Relaxed structures: P-4m2 HgCdTe2(001) [zincblende (100)] on Immm Na2PtO2(010)

4 cells of HgCdTe2(001) on 3 of Na2PtO2(010), with [010] along [001]; the film is strained by +2.1% and +1.5% in the plane and −2.6% along its normal. The learned potential PET-MAD placed the film on the substrate, for up to three pairs of terminations. DFT then relaxed up to 6 Å on each side of the interface, with the rest of the substrate held and the rest of the film rigid, and the same atoms of each slab alone.

The interface (16 Cd, 16 Hg, 48 Na, 48 O, 24 Pt and 32 Te atoms), relaxed in r2SCAN+rVV10:
184
Lattice="0 9.351 0 -9.4078 0 0 0 0 56" pbc="T T F"
Na -7.84 1.813 7.331
Na -4.704 1.813 7.331
Na -1.568 1.813 7.331
O -6.272 3.378 7.317
O -3.136 3.378 7.317
O 0 3.378 7.317
O -6.273 5.975 7.311
O -3.137 5.975 7.311
O -0.001 5.975 7.311
Na -7.838 7.54 7.335
Na -4.702 7.54 7.335
Na -1.566 7.54 7.335
Pt -7.842 4.676 7.353
Pt -4.706 4.676 7.353
Pt -1.57 4.676 7.353
Pt -6.274 9.349 9.512
Pt -3.138 9.349 9.512
Pt -0.002 9.349 9.512
O -7.843 1.315 9.555
O -4.707 1.315 9.555
O -1.571 1.315 9.555
Na -6.276 3.062 9.59
Na -3.14 3.062 9.59
Na -0.004 3.062 9.59
Na -6.271 6.29 9.589
Na -3.135 6.29 9.589
Na 0.001 6.29 9.589
O -7.841 8.034 9.556
O -4.705 8.034 9.556
O -1.569 8.034 9.556
Na -7.84 1.646 11.845
Na -4.704 1.646 11.845
Na -1.568 1.646 11.845
O -6.272 3.351 11.845
O -3.136 3.351 11.845
O 0 3.351 11.845
Pt -7.84 4.676 11.845
Pt -4.704 4.676 11.845
Pt -1.568 4.676 11.845
O -6.272 6 11.845
O -3.136 6 11.845
O 0 6 11.845
Na -7.84 7.705 11.845
Na -4.704 7.705 11.845
Na -1.568 7.705 11.845
Pt -6.272 0 14.114
Pt -3.136 0 14.114
Pt 0 0 14.114
O -7.84 1.325 14.114
O -4.704 1.325 14.114
O -1.568 1.325 14.114
Na -6.272 3.03 14.114
Na -3.136 3.03 14.114
Na 0 3.03 14.114
Na -6.272 6.321 14.114
Na -3.136 6.321 14.114
Na 0 6.321 14.114
O -7.84 8.026 14.114
O -4.704 8.026 14.114
O -1.568 8.026 14.114
Na -7.84 1.646 16.384
Na -4.704 1.646 16.384
Na -1.568 1.646 16.384
O -6.272 3.351 16.384
O -3.136 3.351 16.384
O 0 3.351 16.384
Pt -7.84 4.676 16.384
Pt -4.704 4.676 16.384
Pt -1.568 4.676 16.384
O -6.272 6 16.384
O -3.136 6 16.384
O 0 6 16.384
Na -7.84 7.705 16.384
Na -4.704 7.705 16.384
Na -1.568 7.705 16.384
O -7.836 1.314 18.637
O -4.701 1.314 18.632
O -1.564 1.315 18.645
Na -6.27 6.328 18.635
O -7.839 8.029 18.641
O -4.698 8.029 18.634
O -1.564 8.027 18.645
Pt -9.405 9.347 18.631
Pt -6.269 9.347 18.626
Pt -3.132 9.347 18.628
Na -6.269 3.031 18.667
Na -3.129 3.025 18.662
Na 0.001 3.026 18.667
Na -9.405 6.31 18.674
Na -3.131 6.31 18.67
Na -7.824 1.6 20.91
Na -4.705 1.6 20.901
Na -1.559 1.591 20.928
O -3.128 3.345 20.94
O -6.265 5.973 20.864
Na -7.853 7.734 20.915
Na -4.674 7.734 20.898
Na -1.561 7.717 20.919
O -9.4 3.344 20.954
O -6.264 3.344 20.962
Pt -7.834 4.659 20.955
Pt -4.695 4.659 20.952
Pt -1.56 4.664 20.966
O -9.399 5.977 20.979
O -3.129 5.977 20.972
Na -6.247 6.378 23.015
O -4.71 1.291 23.137
Na -3.186 2.93 23.147
O -4.668 8.005 23.148
O -1.557 8.042 23.14
Pt -9.391 9.341 23.149
Pt -6.258 9.317 23.128
Pt -3.13 9.344 23.132
O -7.814 1.288 23.151
O -1.553 1.34 23.203
Na -9.338 2.926 23.172
O -7.851 7.995 23.182
Na -6.265 2.869 23.299
Na -3.09 6.446 23.288
Na -0.033 6.435 23.292
Hg -1.632 1.88 25.628
Hg -6.435 7.771 25.61
Te -1.659 4.625 25.803
Te -6.38 5.03 25.875
Te -1.669 8.757 26.54
Te -6.384 0.893 26.571
Cd -8.726 4.821 27.625
Cd -4.015 4.826 27.619
Cd -8.741 0.147 27.98
Cd -4.016 0.148 27.96
Te -8.755 2.597 29.399
Te -3.994 2.595 29.391
Te -8.703 7.05 29.399
Te -4.045 7.055 29.394
Hg -6.375 2.49 30.985
Hg -1.671 2.49 30.985
Hg -6.375 7.165 30.985
Hg -1.671 7.165 30.985
Te -6.372 0.152 32.601
Te -1.668 0.152 32.601
Te -6.372 4.827 32.601
Te -1.668 4.827 32.601
Cd -8.725 0.148 34.179
Cd -4.021 0.148 34.179
Cd -8.725 4.823 34.179
Cd -4.021 4.823 34.179
Te -8.729 2.486 35.777
Te -4.025 2.486 35.777
Te -8.729 7.161 35.777
Te -4.025 7.161 35.777
Hg -6.375 2.49 37.369
Hg -1.671 2.49 37.369
Hg -6.375 7.165 37.369
Hg -1.671 7.165 37.369
Te -6.372 0.152 38.985
Te -1.668 0.152 38.985
Te -6.372 4.827 38.985
Te -1.668 4.827 38.985
Cd -8.725 0.148 40.564
Cd -4.021 0.148 40.564
Cd -8.725 4.823 40.564
Cd -4.021 4.823 40.564
Te -8.729 2.486 42.161
Te -4.025 2.486 42.161
Te -8.729 7.161 42.161
Te -4.025 7.161 42.161
Hg -6.375 2.49 43.754
Hg -1.671 2.49 43.754
Hg -6.375 7.165 43.754
Hg -1.671 7.165 43.754
Te -1.668 0.14 45.372
Te -6.373 0.164 45.372
Te -6.372 4.815 45.372
Te -1.669 4.839 45.372
Cd -8.724 0.153 46.955
Cd -4.021 0.153 46.953
Cd -8.725 4.829 46.953
Cd -4.02 4.828 46.955
Te -9.012 2.491 48.624
Te -3.736 2.49 48.626
Te -8.44 7.166 48.626
Te -4.308 7.167 48.624
Hg -6.374 2.488 48.725
Hg -1.67 7.164 48.725

The strained slab of P-4m2 HgCdTe2(001) [zincblende (100)] alone (16 Cd, 16 Hg and 32 Te atoms), relaxed in r2SCAN+rVV10:
64
Lattice="0 9.351 0 -9.4078 0 0 0 0 35.84" pbc="T T F"
Hg -1.66 2.472 6.568
Hg -6.364 7.148 6.568
Te -6.364 0.439 6.679
Te -6.364 4.505 6.676
Te -1.66 5.114 6.678
Te -1.66 9.18 6.676
Cd -8.716 0.131 8.326
Cd -4.011 0.131 8.325
Cd -8.715 4.807 8.325
Cd -4.012 4.807 8.326
Te -8.732 2.47 9.941
Te -4 2.469 9.941
Te -8.704 7.144 9.941
Te -4.028 7.145 9.941
Hg -6.367 2.47 11.529
Hg -1.663 2.47 11.529
Hg -6.367 7.145 11.529
Hg -1.663 7.145 11.529
Te -6.364 0.132 13.145
Te -1.66 0.132 13.145
Te -6.364 4.808 13.145
Te -1.66 4.808 13.145
Cd -8.717 0.128 14.723
Cd -4.013 0.128 14.723
Cd -8.717 4.804 14.723
Cd -4.013 4.804 14.723
Te -8.72 2.466 16.321
Te -4.016 2.466 16.321
Te -8.72 7.141 16.321
Te -4.016 7.141 16.321
Hg -6.367 2.47 17.913
Hg -1.663 2.47 17.913
Hg -6.367 7.145 17.913
Hg -1.663 7.145 17.913
Te -6.364 0.132 19.529
Te -1.66 0.132 19.529
Te -6.364 4.808 19.529
Te -1.66 4.808 19.529
Cd -8.717 0.128 21.108
Cd -4.013 0.128 21.108
Cd -8.717 4.804 21.108
Cd -4.013 4.804 21.108
Te -8.72 2.466 22.706
Te -4.016 2.466 22.706
Te -8.72 7.141 22.706
Te -4.016 7.141 22.706
Hg -6.367 2.47 24.298
Hg -1.663 2.47 24.298
Hg -6.367 7.145 24.298
Hg -1.663 7.145 24.298
Te -6.365 0.144 25.917
Te -1.66 0.12 25.916
Te -6.364 4.795 25.916
Te -1.661 4.819 25.917
Cd -8.716 0.133 27.499
Cd -4.012 0.134 27.497
Cd -8.716 4.809 27.497
Cd -4.012 4.809 27.499
Te -9.004 2.471 29.168
Te -3.728 2.47 29.171
Te -8.432 7.146 29.171
Te -4.3 7.147 29.168
Hg -6.366 2.468 29.269
Hg -1.662 7.144 29.269
